Relaxed point defects in Lu3TaO7 (C2221)

Each is one defect in a periodic cell, named by the atoms that it adds and removes. Nearby atoms may have rearranged, and its site needn't be the most stable one. Unless it was free, the lattice is the bulk crystal's, which may come from another functional.

V in place of one Lu atom (Lu17O42Ta6V, charge +2), loosely relaxed in HSE06:
66
Lattice="3.7185 -5.1629 -7.3055 3.7185 5.1629 -7.3055 7.437 0 7.3055" pbc="T T T"
Lu 7.206 -0.2 -11.152
O 7.82 2.178 -9.177
Lu 5.704 2.82 -9.185
Lu 5.481 -2.44 -9.131
O 7.392 -1.215 -9.119
O 11.122 -0.757 -9.137
O 5.253 1.253 -7.657
O 9.808 1.444 -7.705
O 5.866 -3.822 -7.436
Ta 11.236 -0.104 -7.284
Ta 3.765 0.01 -7.335
Lu 7.304 -0.235 -7.072
O 5.905 3.91 -7.126
O 5.215 -1.269 -6.95
O 9.529 -1.11 -7.046
O 3.676 3.696 -5.609
O 3.719 -3.851 -5.463
Lu 9.178 -2.766 -5.471
O 11.14 0.721 -5.501
O 3.744 0.777 -5.52
Lu 9.423 2.356 -5.482
Lu 5.457 2.462 -5.543
O 7.342 -4.378 -5.408
Lu 5.651 -2.778 -5.41
O 7.395 1.286 -5.449
O 7.41 -1.485 -5.321
O 2.269 -1.311 -3.953
O 9.864 -1.398 -3.891
O 12.718 -1.311 -3.942
O 5.136 -1.229 -3.894
O 8.756 3.672 -3.913
O 5.857 4.041 -3.938
Ta 3.677 0.001 -3.673
Ta 7.528 5.046 -3.689
Lu 6.997 0.028 -3.589
Ta 11.195 -0.025 -3.645
O 9.033 -4.018 -3.459
O 2.114 1.273 -3.505
O 12.796 1.207 -3.408
O 5.148 1.378 -3.442
O 9.898 1.324 -3.333
O 6.249 -3.703 -3.112
Lu 9.468 -2.488 -1.873
O 11.168 3.83 -1.866
O 11.172 -3.706 -1.811
V 5.759 -2.771 -1.778
O 7.091 -1.489 -1.775
O 11.26 -0.786 -1.823
O 3.514 -0.341 -1.828
O 7.401 1.384 -1.828
Lu 9.179 2.7 -1.825
Lu 5.66 2.823 -1.822
O 8.853 -3.917 -0.294
O 9.691 1.235 -0.27
O 5.059 1.43 -0.229
Lu 0.289 0.04 -0.042
Ta 3.747 0.032 0.024
Lu 7.596 -0.047 0.03
O 9.658 -1.299 0.163
O 8.739 3.703 0.259
O 5.037 -1.282 0.381
O 7.434 1.313 1.744
Lu 9.169 -2.781 1.784
O 7.42 -1.467 1.83
Lu 9.426 2.33 1.811
Lu 7.537 0.057 3.644

V in place of one Lu atom (Lu17O42Ta6V, charge +1, atomic moments summing to 0.9 μB), loosely relaxed in HSE06:
66
Lattice="3.7185 -5.1629 -7.3055 3.7185 5.1629 -7.3055 7.437 0 7.3055" pbc="T T T"
Lu 7.21 -0.162 -11.113
O 7.763 1.943 -9.212
Lu 5.731 2.816 -9.193
Lu 5.468 -2.453 -9.13
O 7.379 -1.235 -9.114
O 11.13 -0.786 -9.131
O 5.24 1.262 -7.66
O 9.836 1.441 -7.643
O 5.867 -3.832 -7.434
Ta 3.776 0.008 -7.331
Ta 11.183 -0.045 -7.299
O 9.509 -1.134 -7.057
Lu 7.331 -0.217 -7.081
O 5.925 3.891 -7.087
O 5.214 -1.266 -6.918
O 3.668 3.709 -5.592
O 3.733 -3.837 -5.451
Lu 9.182 -2.769 -5.494
O 11.143 0.723 -5.486
O 3.749 0.774 -5.512
Lu 9.419 2.393 -5.514
Lu 5.439 2.458 -5.513
O 7.395 1.306 -5.447
Lu 5.679 -2.785 -5.349
O 7.417 -1.475 -5.32
O 2.338 -1.355 -4
O 9.884 -1.406 -3.919
O 12.725 -1.302 -3.911
O 8.781 3.749 -3.921
O 5.85 4.029 -3.926
O 5.166 -1.252 -3.765
Ta 3.661 -0.003 -3.679
Ta 7.462 5.129 -3.654
Lu 7.034 0.012 -3.554
Ta 11.178 -0.015 -3.644
O 9.066 -4.002 -3.48
O 2.113 1.259 -3.502
O 12.772 1.219 -3.413
O 5.15 1.358 -3.428
O 9.86 1.31 -3.325
O 6.32 -3.672 -3.147
Lu 9.424 -2.476 -1.878
O 11.172 3.836 -1.863
O 11.161 -3.708 -1.81
O 7.258 -1.464 -1.792
O 11.248 -0.787 -1.817
O 3.425 -0.389 -1.837
O 7.393 1.41 -1.816
Lu 9.16 2.733 -1.828
Lu 5.659 2.826 -1.826
V 5.66 -2.639 -1.739
O 8.906 -3.944 -0.278
O 9.697 1.24 -0.27
O 5.023 1.425 -0.26
Lu 7.668 -0.065 -0.005
Ta 3.738 0.019 0.001
Lu 0.276 0.052 -0.031
O 5.087 -1.334 0.153
O 9.673 -1.302 0.177
O 8.684 3.71 0.273
O 7.425 1.31 1.727
Lu 9.168 -2.798 1.772
O 7.426 -1.459 1.816
Lu 9.409 2.355 1.814
O 3.66 0.738 1.859
Lu 7.434 0.073 3.64

V in place of one Lu atom (Lu17O42Ta6V, atomic moments summing to 1.9 μB), loosely relaxed in HSE06:
66
Lattice="3.7185 -5.1629 -7.3055 3.7185 5.1629 -7.3055 7.437 0 7.3055" pbc="T T T"
Lu 7.165 -0.119 -11.073
Lu 5.775 2.759 -9.197
Lu 5.446 -2.434 -9.075
O 7.406 -1.269 -9.138
O 11.157 -0.781 -9.14
O 7.636 1.652 -9.081
O 5.184 1.235 -7.646
O 5.89 -3.868 -7.463
O 9.673 1.338 -7.532
Ta 3.727 -0.007 -7.319
Ta 11.183 -0.004 -7.326
Lu 7.708 0.109 -7.335
O 9.574 -1.208 -7.118
O 5.948 3.867 -7.075
O 4.898 -1.426 -6.895
O 3.727 -3.871 -5.476
Lu 9.13 -2.713 -5.537
O 7.374 -1.412 -5.477
O 11.162 0.738 -5.491
O 3.729 0.752 -5.497
O 7.459 1.369 -5.457
Lu 5.447 2.392 -5.532
Lu 9.451 2.417 -5.455
O 3.691 3.685 -5.531
Lu 5.679 -2.76 -5.375
O 2.458 -1.405 -4.032
O 9.758 -1.289 -3.951
O 5.974 3.925 -3.961
O 12.675 -1.302 -3.883
O 8.937 3.887 -3.863
O 5.236 -1.312 -3.686
Ta 3.689 -0.013 -3.662
Ta 11.158 0.009 -3.657
Ta 7.441 5.15 -3.665
Lu 7.113 -0.044 -3.623
O 8.984 -3.893 -3.475
O 5.234 1.29 -3.477
O 12.756 1.228 -3.442
O 2.276 1.302 -3.399
O 9.906 1.393 -3.31
O 6.222 -3.753 -3.192
Lu 9.406 -2.398 -1.885
Lu 5.694 2.773 -1.87
O 11.142 -3.713 -1.825
V 5.619 -2.592 -1.83
O 7.326 -1.438 -1.807
O 11.189 -0.756 -1.836
O 3.505 -0.529 -1.823
O 7.424 1.411 -1.842
Lu 9.17 2.743 -1.76
O 11.185 3.82 -1.826
O 8.832 -3.869 -0.332
O 5.037 1.397 -0.304
O 9.627 1.265 -0.198
Lu 7.598 -0.064 0.009
Lu 0.319 0.006 -0.022
Ta 3.757 -0.002 -0.002
O 9.557 -1.266 0.139
O 5.16 -1.269 0.258
O 8.715 3.778 0.333
Lu 9.189 -2.778 1.741
O 3.675 0.755 1.844
O 7.384 1.328 1.802
O 7.462 -1.448 1.871
Lu 9.398 2.349 1.856
Lu 7.179 0.029 3.663

V in place of one Lu atom (Lu17O42Ta6V, charge -1, atomic moments summing to 2.7 μB), relaxed in HSE06:
66
Lattice="3.7185 -5.1629 -7.3055 3.7185 5.1629 -7.3055 7.437 0 7.3055" pbc="T T T"
Lu 7.178 -0.031 -10.959
O 7.527 1.438 -9.172
Lu 5.806 2.737 -9.194
Lu 5.436 -2.449 -9.074
O 7.399 -1.351 -9.109
O 11.154 -0.749 -9.14
O 5.162 1.259 -7.632
O 5.906 -3.88 -7.451
O 9.603 1.298 -7.456
Ta 3.729 -0.002 -7.313
Ta 11.138 0.022 -7.33
Lu 7.694 0.089 -7.337
O 9.573 -1.241 -7.14
O 5.968 3.852 -7.071
O 4.95 -1.398 -6.911
Lu 9.146 -2.738 -5.555
O 3.726 -3.864 -5.47
O 11.172 0.74 -5.483
O 3.716 0.769 -5.494
Lu 5.436 2.401 -5.515
O 3.699 3.701 -5.53
Lu 5.697 -2.76 -5.366
O 7.404 -1.43 -5.449
O 7.432 1.363 -5.449
Lu 9.433 2.413 -5.429
O 2.449 -1.409 -4.04
O 9.854 -1.346 -4.003
O 6 3.897 -3.955
O 5.219 -1.263 -3.76
O 12.713 -1.277 -3.84
O 8.962 3.884 -3.839
Ta 7.417 -5.143 -3.661
Ta 3.674 -0.012 -3.669
Ta 11.161 0.005 -3.658
Lu 7.088 -0.025 -3.614
O 9.004 -3.896 -3.488
O 5.196 1.309 -3.456
O 12.714 1.265 -3.46
O 2.225 1.286 -3.415
O 6.204 -3.759 -3.28
O 9.854 1.346 -3.308
Lu 9.41 -2.394 -1.904
Lu 5.699 2.784 -1.873
O 11.137 -3.736 -1.787
V 5.589 -2.521 -1.773
O 7.462 -1.334 -1.849
O 11.178 -0.75 -1.83
O 3.489 -0.54 -1.833
O 7.426 1.454 -1.839
Lu 9.168 2.769 -1.77
O 11.2 3.81 -1.822
O 8.751 -3.816 -0.354
O 5.073 1.362 -0.316
O 9.639 1.281 -0.207
Lu 7.637 -0.05 -0.019
Lu 0.348 -0.016 0.002
Ta 3.779 -0.017 -0.01
O 9.59 -1.263 0.164
O 5.15 -1.295 0.267
O 8.701 3.81 0.341
Lu 9.178 -2.786 1.734
O 3.711 0.732 1.823
O 7.401 1.327 1.792
O 7.458 -1.454 1.855
Lu 9.397 2.388 1.862
Lu 7.195 0.026 3.659

V in place of one Lu atom (Lu17O42Ta6V, charge -2, atomic moments summing to 1.9 μB), relaxed in HSE06:
66
Lattice="3.7185 -5.1629 -7.3055 3.7185 5.1629 -7.3055 7.437 0 7.3055" pbc="T T T"
Lu 7.377 0.009 -10.97
Ta 11.073 0.12 -10.744
Lu 5.851 2.758 -9.155
Lu 5.444 -2.422 -9.119
O 7.414 -1.325 -9.098
O 7.632 1.482 -9.059
O 5.149 1.274 -7.634
O 5.836 -3.932 -7.502
Ta 11.166 0.107 -7.515
Lu 7.704 0.058 -7.277
O 9.609 1.392 -7.343
O 9.617 -1.168 -7.141
O 6.042 3.802 -7.051
O 4.938 -1.405 -7.019
O 3.692 -3.838 -5.513
Lu 5.666 -2.778 -5.501
Lu 9.134 -2.711 -5.55
O 7.399 -1.421 -5.516
O 11.218 0.724 -5.542
O 3.722 0.767 -5.496
Lu 5.438 2.43 -5.46
O 3.72 3.732 -5.526
O 7.423 1.355 -5.399
Lu 9.411 2.466 -5.344
O 2.415 -1.404 -3.957
O 9.802 -1.291 -3.983
O 5.195 -1.213 -3.983
O 12.706 -1.286 -3.869
O 5.949 3.92 -3.858
O 8.933 3.97 -3.816
Ta 11.212 0.013 -3.733
Lu 7.047 -0.071 -3.639
Ta 3.678 -0.023 -3.636
O 5.779 -3.847 -3.535
O 8.925 -3.821 -3.483
O 12.791 1.241 -3.425
O 2.264 1.314 -3.432
O 5.21 1.301 -3.433
O 9.935 1.408 -3.356
O 11.124 -3.7 -1.891
Lu 9.41 -2.365 -1.881
O 7.314 -1.523 -1.863
O 11.143 -0.706 -1.858
V 5.841 -2.964 -1.813
O 3.647 -0.562 -1.797
O 7.427 1.301 -1.823
Lu 5.704 2.733 -1.85
Lu 9.193 2.706 -1.773
O 11.21 3.818 -1.832
O 7.49 4.13 -1.832
O 8.987 -3.866 -0.273
O 4.998 1.44 -0.266
O 9.637 1.292 -0.195
Lu 7.505 -0.115 0.023
Lu 0.11 0.036 -0.042
Ta 11.152 0.024 -0.022
Ta 3.754 -0.013 0.089
O 9.53 -1.241 0.158
O 8.822 3.884 0.247
O 5.258 -1.129 0.409
Lu 9.179 -2.791 1.779
O 7.383 1.329 1.772
Lu 9.398 2.425 1.812
O 7.469 -1.457 1.924
O 3.665 0.759 1.898
Lu 7.154 0.018 3.65

V in place of one Lu atom (Lu17O42Ta6V, charge -3, atomic moments summing to 2.7 μB), relaxed in HSE06:
66
Lattice="3.7185 -5.1629 -7.3055 3.7185 5.1629 -7.3055 7.437 0 7.3055" pbc="T T T"
Lu 7.62 0.037 -10.935
Ta 11.146 0.119 -10.667
Lu 5.432 -2.427 -9.139
O 7.414 -1.351 -9.12
O 7.544 1.452 -9.121
Lu 5.816 2.733 -9.112
Ta 11.158 0.128 -7.606
O 5.274 1.196 -7.552
O 6.063 -3.845 -7.544
O 9.602 1.342 -7.436
Lu 14.607 -0.011 -7.31
Lu 7.688 0.088 -7.316
O 9.635 -1.198 -7.144
O 4.907 -1.48 -7.014
O 6.167 3.743 -6.977
O 7.38 -1.43 -5.573
O 11.2 0.762 -5.566
O 3.712 -3.859 -5.502
Lu 5.7 -2.805 -5.49
Lu 9.168 -2.675 -5.532
O 3.749 0.701 -5.473
O 3.726 3.702 -5.502
O 7.471 1.348 -5.399
Lu 5.468 2.399 -5.42
Lu 9.434 2.438 -5.405
O 12.49 -1.407 -3.961
O 2.482 -1.452 -3.929
O 9.604 -1.169 -3.924
O 5.277 -1.302 -3.82
Ta 11.191 0.022 -3.772
O 5.919 3.902 -3.82
O 8.945 3.983 -3.814
Ta 3.73 -0.053 -3.614
Lu 7.209 -0.121 -3.642
O 5.828 -3.898 -3.491
O 9.006 -3.787 -3.51
O 5.259 1.243 -3.434
O 12.721 1.219 -3.408
O 2.304 1.288 -3.433
O 9.897 1.434 -3.409
O 11.158 -0.698 -1.87
O 11.135 -3.718 -1.836
V 5.625 -2.628 -1.845
Lu 9.393 -2.357 -1.846
O 7.402 -1.438 -1.831
O 3.618 -0.54 -1.773
O 7.474 1.296 -1.832
Lu 5.692 2.667 -1.823
Lu 9.185 2.692 -1.829
O 11.218 3.822 -1.828
O 7.398 4.038 -1.824
O 9.032 -3.815 -0.192
O 5.25 1.285 -0.187
O 9.837 1.413 -0.241
Lu 7.261 -0.109 -0.005
Ta 11.161 -0.007 -0.026
Ta 3.737 -0.007 0.125
O 9.544 -1.175 0.199
O 8.949 3.966 0.169
O 5.287 -1.24 0.265
Lu 9.176 -2.759 1.813
O 7.424 1.353 1.78
Lu 9.434 2.375 1.787
O 7.46 -1.43 1.936
O 3.721 0.768 1.915
Lu 7.177 0.05 3.662

V in place of one Lu atom (Lu17O42Ta6V, charge -4, atomic moments summing to 1.9 μB), loosely relaxed in HSE06:
66
Lattice="3.7185 -5.1629 -7.3055 3.7185 5.1629 -7.3055 7.437 0 7.3055" pbc="T T T"
Lu 7.318 0.081 -10.955
Lu 5.453 -2.444 -9.187
O 7.454 -1.37 -9.18
O 7.609 1.459 -9.062
Lu 5.818 2.768 -9.097
O 5.846 -3.855 -7.511
Ta 11.11 0.138 -7.5
O 5.324 1.247 -7.497
O 9.643 1.447 -7.383
Lu 7.37 0.009 -7.285
O 5.333 -1.28 -7.157
O 9.605 -1.201 -7.153
Ta 3.768 -0.092 -7.057
O 5.758 3.952 -7.141
Lu 9.143 -2.749 -5.561
O 7.37 -4.344 -5.453
O 3.652 -3.772 -5.54
Lu 5.644 -2.755 -5.506
O 11.198 0.71 -5.497
O 3.806 1.111 -5.488
Lu 5.531 2.519 -5.502
O 7.404 -1.454 -5.411
O 7.422 1.272 -5.364
O 3.758 3.838 -5.412
Lu 9.379 2.415 -5.331
O 9.852 -1.32 -3.984
Ta 3.637 -0.101 -3.91
O 6.175 3.79 -3.884
O 5.173 -1.359 -3.805
O 2.041 -1.3 -3.83
O 12.727 -1.263 -3.847
O 9.055 3.981 -3.769
O 5.73 -3.985 -3.574
Lu 6.98 -0.09 -3.596
Ta 11.204 0.003 -3.633
Ta 7.419 -5.045 -3.494
O 8.936 -3.799 -3.519
O 2.199 1.273 -3.529
O 5.182 1.22 -3.432
O 12.798 1.254 -3.415
O 9.95 1.407 -3.302
O 11.132 -3.74 -1.89
V 5.808 -2.962 -1.89
Lu 9.427 -2.393 -1.899
O 3.592 -0.585 -1.874
O 7.482 1.339 -1.867
Lu 5.719 2.71 -1.884
O 7.332 -1.483 -1.82
O 11.176 -0.75 -1.791
Lu 9.225 2.756 -1.751
O 11.188 3.781 -1.793
O 7.506 4.176 -1.816
O 8.917 -3.823 -0.275
O 5.163 1.257 -0.278
O 9.67 1.252 -0.148
Lu 0.081 -0.003 -0.008
Ta 3.676 -0.005 -0.039
Lu 7.713 0.022 -0.036
O 9.575 -1.28 0.099
O 8.915 3.944 0.236
O 4.676 -1.399 0.622
O 7.384 -1.427 1.704
Lu 9.164 -2.71 1.778
O 7.444 1.365 1.762
Lu 9.439 2.512 1.819
Lu 7.408 -0.048 3.629
